Relaxed surfaces of Sr5Cd3 (I4/mcm)

Miller indices refer to the conventional cell with roughly a = 8.7 Å, c = 16.6 Å. A slab's termination, or an adsorbate's site, needn't be the most stable one. Unless it was free, the lattice is the bulk crystal's, which may come from another functional.

A (102) slab (36 Cd and 60 Sr atoms), relaxed in RPBE:
96
Lattice="17.9324 0 0 0 24.5763 0 0 0 23.0803" pbc="T T F"
Cd 5.667 12.097 7.664
Cd 14.633 12.097 7.664
Cd 3.3 24.384 7.663
Cd 12.266 24.384 7.663
Sr 5.986 8.336 7.804
Sr 14.952 8.336 7.804
Sr 2.979 20.625 7.804
Sr 11.946 20.625 7.804
Sr 0.109 11.318 8.094
Sr 9.075 11.318 8.094
Sr 8.857 23.612 8.1
Sr 17.823 23.612 8.1
Sr 1.557 2.984 8.427
Sr 10.523 2.984 8.427
Sr 7.413 15.271 8.431
Sr 16.379 15.271 8.431
Sr 1.565 7.467 8.841
Sr 10.531 7.467 8.841
Sr 7.402 19.757 8.841
Sr 16.368 19.757 8.841
Cd 3.424 10.588 9.031
Cd 12.391 10.588 9.031
Cd 5.542 22.877 9.031
Cd 14.508 22.877 9.031
Cd 4.408 5.352 9.136
Cd 13.374 5.352 9.136
Cd 4.559 17.641 9.134
Cd 13.526 17.641 9.134
Sr 5.915 1.981 9.295
Sr 14.881 1.981 9.295
Sr 3.051 14.27 9.296
Sr 12.018 14.27 9.296
Cd 7.916 8.976 10.611
Cd 16.882 8.976 10.611
Cd 1.05 21.265 10.611
Cd 10.016 21.265 10.611
Sr 7.479 5.388 11.053
Sr 16.445 5.388 11.053
Sr 6.171 12.082 11.06
Sr 15.138 12.082 11.06
Sr 1.488 17.677 11.052
Sr 10.454 17.677 11.052
Sr 2.797 24.37 11.06
Sr 11.763 24.37 11.06
Cd 8.893 2.071 11.534
Cd 17.859 2.071 11.534
Sr 4.483 8.221 11.54
Sr 13.449 8.221 11.54
Cd 0.074 14.37 11.546
Cd 9.04 14.37 11.546
Sr 4.483 20.509 11.54
Sr 13.449 20.509 11.54
Sr 2.795 4.359 12.02
Sr 11.761 4.359 12.02
Sr 1.487 11.053 12.027
Sr 10.454 11.053 12.027
Sr 6.17 16.648 12.02
Sr 15.136 16.648 12.02
Sr 7.478 23.34 12.029
Sr 16.444 23.34 12.029
Cd 1.05 7.465 12.47
Cd 10.016 7.465 12.47
Cd 7.916 19.753 12.469
Cd 16.882 19.753 12.469
Sr 5.915 2.172 13.784
Sr 14.881 2.172 13.784
Sr 3.052 14.46 13.785
Sr 12.018 14.46 13.785
Cd 4.558 11.089 13.945
Cd 13.524 11.089 13.945
Cd 4.407 23.376 13.946
Cd 13.373 23.376 13.946
Cd 5.542 5.853 14.049
Cd 14.508 5.853 14.049
Cd 3.424 18.141 14.049
Cd 12.39 18.141 14.049
Sr 7.401 8.975 14.239
Sr 16.367 8.975 14.239
Sr 1.565 21.261 14.24
Sr 10.531 21.261 14.24
Sr 1.553 1.17 14.649
Sr 10.519 1.17 14.649
Sr 7.409 13.457 14.653
Sr 16.376 13.457 14.653
Sr 8.857 5.123 14.986
Sr 17.824 5.123 14.986
Sr 0.109 17.406 14.981
Sr 9.075 17.406 14.981
Sr 2.98 8.106 15.276
Sr 11.946 8.106 15.276
Sr 5.987 20.392 15.276
Sr 14.953 20.392 15.276
Cd 3.3 4.345 15.417
Cd 12.266 4.345 15.417
Cd 5.667 16.634 15.418
Cd 14.633 16.634 15.418

A (102) slab with H added as an adsorbate (36 Cd, 1 H and 60 Sr atoms), relaxed in RPBE with the first 52 atoms held:
97
Lattice="17.9324 0 0 0 24.5763 0 0 0 23.0803" pbc="T T F"
Cd 5.667 12.097 6.414
Cd 14.633 12.097 6.414
Cd 3.3 24.384 6.413
Cd 12.266 24.384 6.413
Sr 5.986 8.336 6.554
Sr 14.952 8.336 6.554
Sr 2.979 20.625 6.554
Sr 11.946 20.625 6.554
Sr 0.109 11.318 6.844
Sr 9.075 11.318 6.844
Sr 8.857 23.612 6.85
Sr 17.823 23.612 6.85
Sr 1.557 2.984 7.177
Sr 10.523 2.984 7.177
Sr 7.413 15.271 7.181
Sr 16.379 15.271 7.181
Sr 1.565 7.467 7.591
Sr 10.531 7.467 7.591
Sr 7.402 19.757 7.591
Sr 16.368 19.757 7.591
Cd 3.424 10.588 7.781
Cd 12.391 10.588 7.781
Cd 5.542 22.877 7.781
Cd 14.508 22.877 7.781
Cd 4.408 5.352 7.886
Cd 13.374 5.352 7.886
Cd 4.559 17.641 7.884
Cd 13.526 17.641 7.884
Sr 5.915 1.981 8.045
Sr 14.881 1.981 8.045
Sr 3.051 14.27 8.046
Sr 12.018 14.27 8.046
Cd 7.916 8.976 9.361
Cd 16.882 8.976 9.361
Cd 1.05 21.265 9.361
Cd 10.016 21.265 9.361
Sr 7.479 5.388 9.803
Sr 16.445 5.388 9.803
Sr 6.171 12.082 9.81
Sr 15.138 12.082 9.81
Sr 1.488 17.677 9.802
Sr 10.454 17.677 9.802
Sr 2.797 24.37 9.81
Sr 11.763 24.37 9.81
Cd 8.893 2.071 10.284
Cd 17.859 2.071 10.284
Sr 4.483 8.221 10.29
Sr 13.449 8.221 10.29
Cd 0.074 14.37 10.296
Cd 9.04 14.37 10.296
Sr 4.483 20.509 10.29
Sr 13.449 20.509 10.29
Sr 2.873 4.315 10.792
Sr 11.742 4.35 10.76
Sr 10.447 11.043 10.784
Sr 1.489 11.051 10.781
Sr 6.171 16.648 10.77
Sr 15.138 16.654 10.769
Sr 7.463 23.344 10.752
Sr 16.441 23.343 10.785
Cd 1.066 7.443 11.211
Cd 10.011 7.441 11.228
Cd 7.917 19.754 11.22
Cd 16.887 19.758 11.227
Sr 14.86 2.173 12.545
Sr 3.052 14.46 12.541
Sr 12.018 14.461 12.535
Cd 4.571 11.087 12.7
Cd 13.525 11.074 12.701
Cd 4.429 23.408 12.708
Cd 13.361 23.392 12.713
Sr 6.124 2.163 12.788
Cd 14.524 5.849 12.797
Cd 5.543 5.858 12.787
Cd 3.426 18.147 12.804
Cd 12.386 18.156 12.803
Sr 7.402 8.935 13.004
Sr 16.376 8.956 12.982
Sr 1.578 21.275 12.99
Sr 10.514 21.294 12.992
Sr 1.586 1.162 13.42
Sr 7.41 13.452 13.407
Sr 16.374 13.454 13.405
Sr 10.267 1.259 13.462
Sr 17.844 5.103 13.715
Sr 0.11 17.413 13.736
Sr 9.076 17.417 13.736
Sr 8.819 4.948 13.76
Sr 2.992 8.098 14.025
Sr 11.947 8.053 14.022
Sr 5.993 20.417 14.024
Sr 14.951 20.397 14.029
H 8.226 2.564 14.134
Cd 12.279 4.335 14.127
Cd 3.339 4.336 14.193
Cd 5.664 16.639 14.168
Cd 14.626 16.637 14.167

A (102) slab with H added as an adsorbate (36 Cd, 1 H and 60 Sr atoms), relaxed in RPBE with the first 52 atoms held:
97
Lattice="17.9324 0 0 0 24.5763 0 0 0 23.0803" pbc="T T F"
Cd 5.667 12.097 6.414
Cd 14.633 12.097 6.414
Cd 3.3 24.384 6.413
Cd 12.266 24.384 6.413
Sr 5.986 8.336 6.554
Sr 14.952 8.336 6.554
Sr 2.979 20.625 6.554
Sr 11.946 20.625 6.554
Sr 0.109 11.318 6.844
Sr 9.075 11.318 6.844
Sr 8.857 23.612 6.85
Sr 17.823 23.612 6.85
Sr 1.557 2.984 7.177
Sr 10.523 2.984 7.177
Sr 7.413 15.271 7.181
Sr 16.379 15.271 7.181
Sr 1.565 7.467 7.591
Sr 10.531 7.467 7.591
Sr 7.402 19.757 7.591
Sr 16.368 19.757 7.591
Cd 3.424 10.588 7.781
Cd 12.391 10.588 7.781
Cd 5.542 22.877 7.781
Cd 14.508 22.877 7.781
Cd 4.408 5.352 7.886
Cd 13.374 5.352 7.886
Cd 4.559 17.641 7.884
Cd 13.526 17.641 7.884
Sr 5.915 1.981 8.045
Sr 14.881 1.981 8.045
Sr 3.051 14.27 8.046
Sr 12.018 14.27 8.046
Cd 7.916 8.976 9.361
Cd 16.882 8.976 9.361
Cd 1.05 21.265 9.361
Cd 10.016 21.265 9.361
Sr 7.479 5.388 9.803
Sr 16.445 5.388 9.803
Sr 6.171 12.082 9.81
Sr 15.138 12.082 9.81
Sr 1.488 17.677 9.802
Sr 10.454 17.677 9.802
Sr 2.797 24.37 9.81
Sr 11.763 24.37 9.81
Cd 8.893 2.071 10.284
Cd 17.859 2.071 10.284
Sr 4.483 8.221 10.29
Sr 13.449 8.221 10.29
Cd 0.074 14.37 10.296
Cd 9.04 14.37 10.296
Sr 4.483 20.509 10.29
Sr 13.449 20.509 10.29
Sr 11.76 4.352 10.736
Sr 2.818 4.367 10.777
Sr 10.455 11.049 10.783
Sr 1.486 11.056 10.784
Sr 6.167 16.653 10.775
Sr 15.136 16.657 10.776
Sr 7.472 23.345 10.787
Sr 16.431 23.358 10.8
Cd 1.058 7.467 11.213
Cd 10.028 7.45 11.213
Cd 7.915 19.757 11.224
Cd 16.885 19.767 11.227
Sr 3.044 14.468 12.547
Sr 12.016 14.463 12.541
Sr 5.957 2.201 12.572
Sr 14.833 2.234 12.568
Cd 14.515 5.845 12.748
Cd 4.554 11.106 12.704
Cd 13.521 11.082 12.713
Cd 4.409 23.405 12.708
Cd 13.358 23.399 12.705
Cd 5.591 5.87 12.841
Cd 12.389 18.148 12.805
Cd 3.423 18.155 12.807
Sr 7.401 8.996 12.967
Sr 16.358 8.965 12.997
Sr 1.567 21.281 13
Sr 10.53 21.272 12.997
Sr 1.564 1.185 13.412
Sr 10.502 1.177 13.399
Sr 7.41 13.464 13.413
Sr 16.382 13.458 13.412
Sr 17.821 5.126 13.724
Sr 0.108 17.422 13.747
Sr 9.076 17.418 13.744
Sr 8.983 5.206 13.839
Sr 2.98 8.115 14.028
Sr 5.991 20.414 14.034
Sr 14.947 20.411 14.032
Sr 11.925 8.003 14.08
Cd 12.249 4.344 14.173
Cd 3.315 4.368 14.176
Cd 5.661 16.646 14.178
Cd 14.627 16.637 14.178
H 11.037 5.927 15.079
